Relaxed surfaces of YGaO3 (Pnma)

Miller indices refer to the conventional cell with roughly a = 5.5 Å, b = 7.5 Å, c = 5.2 Å. A slab's termination, or an adsorbate's site, needn't be the most stable one. Unless it was free, the lattice is the bulk crystal's, which may come from another functional.

A (121) slab with H added as an adsorbate (12 Ga, 1 H, 36 O and 12 Y atoms), relaxed in RPBE with the first 35 atoms held:
61
Lattice="7.7699 0 0 -0.416 10.9474 0 0 0 23.1127" pbc="T T F"
O 3.926 2.095 6.491
O 7.095 9.444 6.462
O -0.084 3.713 6.67
O 4.075 7.316 6.651
O 2.202 5.13 6.879
O 2.146 10.375 7.152
Y 2.069 2.929 7.289
Ga 4.077 0.435 7.427
Y 5.763 3.038 7.477
Ga 0.381 5.307 7.571
Y 5.943 8.048 7.623
Y 2.331 8.282 7.604
Ga -0.356 10.83 7.561
O 5.998 0.699 7.673
Ga 3.846 5.692 7.679
O 5.731 5.369 8.007
O 0.295 7.113 8.061
O 0.85 1.39 8.494
O 4.304 9.231 8.715
O 3.563 3.797 8.755
O 3.17 6.692 9.186
O 3.784 0.974 9.326
O 7.277 9.819 9.324
O 0.545 4.42 9.378
O 6.112 2.789 9.7
Y 5.842 0.156 9.991
Y 1.878 0.133 10.241
Ga 0.208 2.699 10.306
Ga 4.093 2.699 10.306
O 5.945 7.474 10.307
Ga 0 8.173 10.306
Ga 3.885 8.173 10.306
O 1.825 8.872 10.305
Y 6.308 5.265 10.372
Y 2.344 5.242 10.621
O 2.098 2.59 10.905
O 7.654 0.925 11.237
O 4.379 4.435 11.323
O 0.547 6.588 11.367
O 4.609 9.659 11.439
O 4.609 1.587 11.88
O 7.352 3.87 11.933
O 3.526 7.132 11.91
O -0.282 9.192 12.643
O 2.039 10.902 12.6
Y 1.919 8.423 12.883
Ga 3.963 10.714 12.942
O 2.05 4.704 12.986
Ga 0.24 5.505 13.019
Y 5.45 8.074 12.951
Ga 0.073 0.094 13.058
Y 2.435 2.442 13.131
Y 6.15 2.488 13.279
Ga 4.17 5.07 13.272
O 6.061 5.926 13.257
O 6.023 0.291 13.747
O 0.54 1.703 13.938
O 3.734 9.047 13.954
O 4.312 3.348 14.126
O 0.868 6.932 14.297
H 1.419 6.504 14.974

A (121) slab (12 Ga, 36 O and 12 Y atoms), relaxed in RPBE with the first 35 atoms held:
60
Lattice="7.7699 0 0 -0.416 10.9474 0 0 0 23.1127" pbc="T T F"
O 3.926 2.095 6.491
O 7.095 9.444 6.462
O -0.084 3.713 6.67
O 4.075 7.316 6.651
O 2.202 5.13 6.879
O 2.146 10.375 7.152
Y 2.069 2.929 7.289
Ga 4.077 0.435 7.427
Y 5.763 3.038 7.477
Ga 0.381 5.307 7.571
Y 5.943 8.048 7.623
Y 2.331 8.282 7.604
Ga -0.356 10.83 7.561
O 5.998 0.699 7.673
Ga 3.846 5.692 7.679
O 5.731 5.369 8.007
O 0.295 7.113 8.061
O 0.85 1.39 8.494
O 4.304 9.231 8.715
O 3.563 3.797 8.755
O 3.17 6.692 9.186
O 3.784 0.974 9.326
O 7.277 9.819 9.324
O 0.545 4.42 9.378
O 6.112 2.789 9.7
Y 5.842 0.156 9.991
Y 1.878 0.133 10.241
Ga 0.208 2.699 10.306
Ga 4.093 2.699 10.306
O 5.945 7.474 10.307
Ga 0 8.173 10.306
Ga 3.885 8.173 10.306
O 1.825 8.872 10.305
Y 6.308 5.265 10.372
Y 2.344 5.242 10.621
O 2.074 2.611 10.913
O 7.64 0.979 11.235
O 4.403 4.425 11.288
O 0.493 6.528 11.292
O 4.597 9.656 11.427
O 4.619 1.603 11.86
O 3.467 7.114 11.899
O 7.335 4.012 12.121
O 2.451 0.031 12.605
O -0.293 9.232 12.551
O 2.189 4.702 12.941
Ga 3.923 10.656 12.933
Ga 0.042 0.091 13.043
Y 5.436 8.067 13.006
Y 1.827 8.297 12.989
Y 2.424 2.362 13.132
Ga 0.357 5.518 13.054
Ga 4.11 4.966 13.184
Y 6.119 2.468 13.322
O 5.619 5.976 13.465
O 5.987 0.269 13.73
O 0.503 1.687 13.942
O 3.694 9.033 13.96
O 4.263 3.305 14.12
O 0.683 6.902 14.154

A (121) slab (16 Ga, 48 O and 16 Y atoms), relaxed in r2SCAN with the first 32 atoms held:
80
Lattice="7.6241 0 0 -0.3954 10.7144 0 0 0 25.6354" pbc="T T F"
O 5.899 2.598 10.893
Y 5.81 0.152 11.249
Y 1.866 0.053 11.347
Ga 0.198 2.599 11.478
Ga 4.01 2.599 11.478
O 5.734 7.371 11.472
Ga 0 7.956 11.478
Ga 3.812 7.956 11.478
O 1.89 8.541 11.485
Y 6.153 5.144 11.61
Y 2.209 5.046 11.708
O 2.12 2.599 12.064
O 4.251 4.314 12.433
O 7.509 0.95 12.526
O 0.51 6.314 12.518
O 4.346 9.473 12.628
O 7.288 3.734 13.007
O 4.52 1.542 13.11
O 3.499 6.892 13.117
O -0.241 8.893 13.203
O 1.89 10.607 13.572
Y 1.801 8.161 13.928
Y 5.481 8.062 14.025
O 2.12 4.666 14.151
Ga 0.198 5.251 14.157
Ga 4.01 5.251 14.157
O 5.899 5.836 14.163
Ga 0 10.608 14.157
Ga 3.812 10.608 14.157
Y 2.539 2.439 14.288
Y 6.219 2.34 14.386
O 5.734 10.608 14.742
O 3.727 1.756 7.835
O 7.18 8.986 7.788
O 7.464 3.523 7.881
O 3.934 7.082 7.914
O 1.975 5.121 8.231
Y 1.924 2.837 8.532
Y 5.591 2.762 8.688
Ga 3.979 0.172 8.839
Ga 0.136 5.12 8.847
O 1.838 10.139 8.814
Ga -0.214 10.462 8.815
O 5.952 0.519 8.873
Ga 3.748 5.489 8.895
Y 5.788 7.815 8.911
Y 2.092 7.943 8.861
O 5.71 5.262 9.179
O 0.218 6.887 9.634
O 0.74 1.42 9.836
O 3.563 3.717 9.824
O 4.146 9.108 9.827
O 3.194 6.498 10.405
O 0.488 4.226 10.508
O 7.166 9.575 10.521
O 3.763 0.93 10.587
O 0.642 1.563 15.048
O 4.468 3.632 15.114
O 3.521 8.981 15.127
O 0.816 6.709 15.23
O 3.665 1.072 15.8
O -0.136 4.098 15.809
O 0.447 9.49 15.811
O 3.792 6.32 16.001
O 5.924 7.945 16.457
Y 5.846 5.391 16.724
Ga 0.261 7.718 16.74
O 6.077 1.973 16.762
Ga 0.426 2.32 16.797
Ga 4.223 2.745 16.82
O 2.171 3.068 16.821
Y 1.917 5.263 16.774
Ga 3.874 8.086 16.788
Y 6.043 10.445 16.947
Y 2.086 10.37 17.103
O 2.035 8.086 17.404
O 0.076 6.124 17.721
O 0.678 0.736 17.8
O 4.454 4.221 17.847
O 4.17 9.684 17.755

A (100) slab (8 Ga, 24 O and 8 Y atoms), relaxed in r2SCAN:
40
Lattice="5.2494 0 0 0 7.5385 0 0 0 25.7681" pbc="T T F"
O 0.909 3.916 7.85
O 0.909 7.392 7.85
Y 0.145 1.885 8.442
O 3.175 5.654 8.434
O 2.31 1.885 8.802
Ga 2.514 3.903 8.828
Ga 2.514 7.404 8.828
Y 0.049 5.654 8.936
O 4.191 0.388 9.766
O 4.191 3.381 9.766
O 1.636 4.177 10.507
O 1.636 7.131 10.507
Y 2.771 1.885 11.078
O 4.674 5.654 11.252
Ga 5.236 3.809 11.463
Ga 5.236 7.499 11.463
O 0.537 1.885 11.563
Y 2.546 5.654 11.964
O 3.657 0.402 12.573
O 3.657 3.367 12.573
O 1.032 4.171 13.195
O 1.032 7.137 13.195
Y 5.171 1.885 13.804
O 3.162 5.654 14.205
Ga 2.611 0.04 14.305
Ga 2.611 3.73 14.305
O 2.05 1.885 14.516
Y 0.146 5.654 14.69
O 4.261 0.407 15.261
O 4.261 3.362 15.261
O 1.566 4.157 16.003
O 1.566 7.15 16.003
Y 2.673 1.885 16.832
Ga 5.139 0.134 16.94
Ga 5.139 3.635 16.94
O 4.935 5.654 16.966
O 0.55 1.885 17.334
Y 2.769 5.654 17.327
O 3.534 0.147 17.918
O 3.534 3.622 17.918

A (001) slab (16 Ga, 48 O and 16 Y atoms), relaxed in r2SCAN:
80
Lattice="7.5385 0 0 0 11.0581 0 0 0 27.2979" pbc="T T F"
O 3.536 0.755 8.678
O 7.474 1.004 8.74
O 3.536 6.284 8.678
O 7.474 6.533 8.74
O 5.39 3.054 8.891
O 5.39 8.583 8.891
Y 5.516 5.279 9.138
Y 5.516 10.809 9.138
Ga 3.753 2.393 9.52
Ga 3.753 7.923 9.52
Ga 7.257 2.571 9.639
Y 1.701 5.374 9.588
Ga 7.257 8.1 9.639
Y 1.701 10.903 9.588
O 2.038 3.132 9.769
O 2.038 8.661 9.769
O 7.226 4.338 10.313
O 7.226 9.867 10.313
O 4.316 4.732 10.838
O 4.316 10.261 10.838
O 4.1 2.013 11.339
O 4.1 7.542 11.339
O 7.228 1.945 11.418
O 7.228 7.474 11.418
O 1.871 0.46 11.66
O 1.871 5.989 11.66
Y 2.008 2.736 12.228
Y 5.664 3.431 12.153
Y 2.008 8.265 12.228
Y 5.664 8.96 12.153
Ga 3.865 0.31 12.29
Ga 3.865 5.839 12.29
Ga 0.056 0.384 12.459
Ga 0.056 5.913 12.459
O 5.767 0.056 12.918
O 5.767 5.585 12.918
O 0.537 4.184 13.217
O 0.537 9.713 13.217
O 3.386 4.149 13.367
O 3.386 9.678 13.367
O 3.386 1.385 13.857
O 3.386 6.914 13.857
O 0.537 1.42 14.007
O 0.537 6.949 14.007
O 5.767 2.821 14.306
O 5.767 8.35 14.306
Ga 0.056 3.148 14.765
Ga 0.056 8.677 14.765
Ga 3.865 3.075 14.934
Ga 3.865 8.604 14.934
Y 2.008 5.5 14.997
Y 2.008 11.029 14.997
Y 5.664 0.667 15.071
Y 5.664 6.196 15.071
O 1.871 3.225 15.564
O 1.871 8.754 15.564
O 7.228 4.709 15.807
O 7.228 10.238 15.807
O 4.1 4.778 15.885
O 4.1 10.307 15.885
O 4.316 1.967 16.386
O 4.316 7.496 16.386
O 7.226 1.574 16.912
O 7.226 7.103 16.912
O 2.038 0.368 17.455
O 2.038 5.897 17.455
Y 1.701 2.61 17.636
Ga 7.257 5.336 17.585
Y 1.701 8.139 17.636
Ga 7.257 10.865 17.585
Ga 3.753 5.158 17.705
Ga 3.753 10.687 17.705
Y 5.516 2.515 18.086
Y 5.516 8.044 18.086
O 5.39 0.289 18.334
O 5.39 5.818 18.334
O 3.536 3.52 18.546
O 7.474 3.769 18.485
O 3.536 9.049 18.546
O 7.474 9.298 18.485

A (100) slab (12 Ga, 36 O and 12 Y atoms), relaxed in r2SCAN with the first 24 atoms held:
60
Lattice="5.2494 0 0 0 7.5385 0 0 0 31.2971" pbc="T T F"
O 3.65 0.416 12.589
O 3.65 3.353 12.589
O 1.025 4.185 13.179
O 1.025 7.122 13.179
Y 5.154 1.885 13.894
O 3.187 5.654 14.064
Ga 2.625 0 14.266
Ga 2.625 3.769 14.266
O 2.062 1.885 14.468
Y 0.096 5.654 14.639
O 4.224 0.416 15.354
O 4.224 3.353 15.354
O 1.599 4.185 15.944
O 1.599 7.122 15.944
Y 2.721 1.885 16.658
O 4.687 5.654 16.829
Ga 0 0 17.031
Ga 0 3.769 17.031
O 0.563 1.885 17.233
Y 2.529 5.654 17.403
O 3.65 0.416 18.118
O 3.65 3.353 18.118
O 1.025 4.185 18.708
O 1.025 7.122 18.708
O 0.885 3.915 7.846
O 0.885 7.393 7.846
Y 0.121 1.885 8.446
O 3.152 5.654 8.447
O 2.303 1.885 8.785
Ga 2.495 3.894 8.817
Ga 2.495 7.414 8.817
Y 0.03 5.654 8.94
O 4.173 0.391 9.776
O 4.173 3.378 9.776
O 1.616 4.152 10.495
O 1.616 7.156 10.495
Y 2.753 1.885 11.088
O 4.675 5.654 11.247
Ga 5.225 3.795 11.48
Ga 5.225 7.513 11.48
O 0.526 1.885 11.604
Y 2.528 5.654 11.9
Y 5.152 1.885 19.397
O 3.151 5.654 19.693
Ga 2.6 0.026 19.818
Ga 2.6 3.744 19.818
O 2.05 1.885 20.05
Y 0.129 5.654 20.209
O 4.24 0.382 20.803
O 4.24 3.387 20.803
O 1.548 4.16 21.521
O 1.548 7.147 21.521
Y 2.655 1.885 22.357
Ga 5.12 0.124 22.481
Ga 5.12 3.645 22.481
O 4.927 5.654 22.512
O 0.527 1.885 22.85
Y 2.746 5.654 22.851
O 3.51 0.146 23.451
O 3.51 3.624 23.451

A (121) slab (24 Ga, 72 O and 24 Y atoms), relaxed in r2SCAN with the first 48 atoms held:
120
Lattice="7.6241 0 0 -0.3954 10.7144 0 0 0 30.9923" pbc="T T F"
O 4.251 4.314 12.433
O 7.509 0.95 12.526
O 0.51 6.314 12.518
O 4.346 9.473 12.628
O 7.288 3.734 13.007
O 4.52 1.542 13.11
O 3.499 6.892 13.117
O -0.241 8.893 13.203
O 1.89 10.607 13.572
Y 1.801 8.161 13.928
Y 5.481 8.062 14.025
O 2.12 4.666 14.151
Ga 0.198 5.251 14.157
Ga 4.01 5.251 14.157
O 5.899 5.836 14.163
Ga 0 10.608 14.157
Ga 3.812 10.608 14.157
Y 2.539 2.439 14.288
Y 6.219 2.34 14.386
O 5.734 10.608 14.742
O 0.636 1.608 15.111
O 4.52 3.609 15.197
O 3.499 8.959 15.204
O 0.732 6.768 15.307
O 3.673 1.028 15.685
O -0.115 4.187 15.795
O 0.51 9.552 15.788
O 3.769 6.188 15.881
O 5.899 7.902 16.25
Y 5.81 5.456 16.606
Y 1.866 5.357 16.704
O 6.13 1.96 16.829
Ga 0.395 2.545 16.835
Ga 4.207 2.545 16.835
O 2.285 3.13 16.842
Ga 0.198 7.903 16.835
Ga 4.01 7.903 16.835
Y 6.153 10.448 16.967
Y 2.209 10.35 17.065
O 2.12 7.903 17.42
O 4.251 9.617 17.79
O 0.906 0.904 17.875
O -0.115 6.254 17.882
O 4.741 4.063 17.985
O 7.288 9.037 18.364
O 3.895 1.482 18.474
O 4.52 6.846 18.467
O 0.154 3.482 18.56
O 3.738 1.757 7.826
O 7.215 8.963 7.791
O 7.479 3.505 7.879
O 3.927 7.085 7.92
O 1.986 5.102 8.215
Y 1.939 2.826 8.546
Y 5.6 2.761 8.684
Ga 3.987 0.177 8.832
Ga 0.157 5.103 8.838
O 1.851 10.142 8.809
Ga -0.209 10.452 8.809
O 5.96 0.511 8.86
Ga 3.743 5.488 8.899
Y 5.793 7.8 8.9
Y 2.075 7.943 8.853
O 5.717 5.252 9.153
O 0.219 6.866 9.625
O 0.74 1.401 9.833
O 3.588 3.715 9.822
O 4.16 9.114 9.827
O 3.182 6.492 10.408
O 0.507 4.217 10.505
O 7.165 9.56 10.512
O 3.78 0.94 10.581
O 5.93 2.618 10.895
Y 5.819 0.13 11.237
Y 1.874 0.043 11.333
O 5.733 7.341 11.414
Ga 3.808 7.986 11.445
O 1.871 8.534 11.448
Ga 0.21 2.569 11.478
Ga 4.032 2.617 11.486
Ga -0.012 7.924 11.463
Y 6.157 5.127 11.553
Y 2.202 5.049 11.746
O 2.118 2.59 12.038
O 2.287 5.206 18.954
Y 2.203 2.747 19.246
Y 5.872 2.669 19.44
Ga 0.374 5.179 19.507
Ga 4.195 5.227 19.514
O 2.138 9.977 19.545
Ga 0.202 10.525 19.547
Ga 4.021 10.586 19.529
O 6.296 0.455 19.578
Y 2.531 7.753 19.659
Y 6.21 7.666 19.756
O 6.099 5.178 20.097
O 0.625 6.856 20.411
O 3.899 3.579 20.487
O 4.469 8.95 20.48
O 1.224 1.304 20.584
O 0.817 4.081 21.171
O 3.665 6.395 21.159
O -0.151 9.396 21.165
O 4.186 0.93 21.367
O 6.313 2.544 21.839
Ga 0.662 2.308 22.093
O 6.069 7.285 22.132
Y 1.934 10.567 22.139
Y 5.841 10.711 22.092
Ga 4.249 2.693 22.155
Ga 0.418 7.619 22.16
Ga 4.219 8.058 22.184
O 2.159 8.369 22.183
Y 6.429 5.035 22.309
Y 2.466 4.97 22.446
O 2.419 2.694 22.777
O 0.478 0.711 23.072
O 4.55 4.291 23.113
O 0.667 6.039 23.166
O 4.418 9.548 23.201
